Relaxed surfaces of MoMn3B4 (Pm)

Miller indices refer to the conventional cell with roughly a = 6.1 Å, b = 3.0 Å, c = 4.2 Å, beta = 111.3°. A slab's termination, or an adsorbate's site, needn't be the most stable one. Unless it was free, the lattice is the bulk crystal's, which may come from another functional.

A (210) slab (20 B, 15 Mn and 5 Mo atoms, net moment 41.1 μB), relaxed in r2SCAN with the first 16 atoms held:
40
Lattice="4.2683 0 0 2.0817 8.266 0 0 0 23.6595" pbc="T T F"
Mn 1.022 0.359 9.978
Mn 4.204 4.516 10.004
B 4.222 6.701 10.128
B 1.038 2.616 10.179
B 5.193 5.857 11.417
B 1.983 1.788 11.484
Mn 2.081 3.989 11.626
Mo 5.237 8.117 11.62
Mn 3.104 6.45 12.042
Mn 4.204 2.341 12.067
B 1.038 0.441 12.242
B 4.222 4.526 12.192
B 5.193 3.682 13.481
B 4.065 7.879 13.547
Mn 2.081 1.814 13.69
Mo 5.237 5.942 13.684
B 3.153 1.961 7.327
B 2.052 6.113 7.429
Mn 0.004 0.016 7.474
Mo 3.13 4.163 7.544
Mn 1.031 2.491 7.898
Mn 4.197 6.645 7.931
B 2.206 0.612 7.993
B 5.315 4.767 8.013
B 5.173 8.035 9.346
B 1.989 3.964 9.411
Mo 3.157 2.025 9.574
Mn 2.077 6.168 9.568
Mn 4.201 0.185 14.118
Mn 3.1 4.291 14.093
B 4.252 2.359 14.268
B 3.132 6.534 14.3
B 0.928 1.557 15.706
Mo 0.982 3.798 15.705
B 4.056 5.717 15.725
Mn 4.153 7.961 15.722
B 4.211 0.22 16.243
Mn 3.121 2.134 16.215
Mn 2.019 6.343 16.221
B 3.113 4.346 16.27

A (21-1) slab (20 B, 15 Mn and 5 Mo atoms, net moment 40.8 μB), relaxed in r2SCAN with the first 16 atoms held:
40
Lattice="5.2161 0 0 -0.0199 6.7596 0 0 0 23.6609" pbc="T T F"
Mn 1.764 1.298 10.011
Mn 4.368 4.71 9.995
B 0.915 3.395 10.134
B 3.521 6.719 10.176
B 0.827 4.668 11.42
B 3.473 1.222 11.486
Mo 2.648 3.331 11.621
Mn 0.045 6.723 11.626
Mn 0.041 2.623 12.076
Mn 2.644 6.034 12.06
B 1.818 1.284 12.241
B 4.408 4.72 12.199
B 4.32 5.993 13.485
B 1.75 2.547 13.551
Mn 3.558 1.288 13.691
Mo 0.924 4.655 13.686
B 4.299 1.997 7.329
B 1.737 5.41 7.443
Mo 0.84 0.696 7.535
Mn 3.453 4.083 7.495
Mn 0.851 3.426 7.925
Mn 3.428 6.747 7.936
B 2.638 2.072 7.991
B 0.072 5.454 8.047
B 2.539 3.322 9.357
B 5.185 6.67 9.413
Mo 4.37 2.01 9.563
Mn 1.776 5.397 9.583
Mn 0.95 0.589 14.108
Mn 3.534 3.945 14.123
B 0.106 2.615 14.311
B 2.704 6.066 14.275
B 2.643 0.526 15.715
Mn 1.869 2.579 15.734
B 0.033 3.865 15.722
Mo 4.454 5.967 15.705
Mn 4.465 1.887 16.222
Mn 1.86 5.266 16.221
B 0.99 0.581 16.262
B 3.585 3.93 16.264

A (001) slab (12 B, 9 Mn and 3 Mo atoms, net moment 27.1 μB), relaxed in r2SCAN with the first 8 atoms held:
24
Lattice="2.9982 0 0 0 6.0951 0 0 0 24.8612" pbc="T T F"
Mn 1.499 0.004 11.293
Mn 1.499 3.082 11.274
B 0 1.502 11.898
B 0 4.618 11.882
B 1.499 1.489 12.916
B 1.499 4.635 12.915
Mn 0 0.013 13.587
Mo 0 3.061 13.567
Mn 1.499 1.535 7.209
Mn 1.499 4.577 7.278
B 0 3.099 7.91
B 0 6.06 7.906
B 1.499 3.088 8.904
B 1.499 6.072 8.896
Mo 0 1.528 9.572
Mn 0 4.582 9.596
Mn 1.499 1.535 15.293
Mn 1.499 4.599 15.279
B 0 0.043 15.889
B 0 3.043 15.9
B 1.499 0.034 16.889
B 1.499 3.045 16.894
Mo 0 4.589 17.53
Mn 0 1.542 17.608

A (10-1) slab (12 B, 9 Mn and 3 Mo atoms, net moment 25.2 μB), relaxed in r2SCAN with the first 8 atoms held:
24
Lattice="2.9982 0 0 0 6.0583 0 0 0 25.423" pbc="T T F"
B 0 2.29 11.298
Mn 0 0.058 11.592
Mn 1.499 3.891 11.867
B 1.499 1.612 12.056
B 0 4.649 13.335
Mo 0 2.368 13.581
Mn 1.499 0.093 13.866
B 1.499 3.982 14.125
B 0 3.796 7.358
Mn 0 1.607 7.572
Mn 1.499 5.348 7.788
B 1.499 3.172 7.877
B 0 0.05 9.317
Mo 0 3.844 9.593
Mn 1.499 1.566 9.842
B 1.499 5.446 10.097
B 0 0.823 15.333
Mn 0 4.646 15.594
Mn 1.499 2.409 15.846
B 1.499 0.141 16.059
Mo 0 0.903 17.585
B 0 3.174 17.625
Mn 1.499 4.71 17.859
B 1.499 2.502 18.041
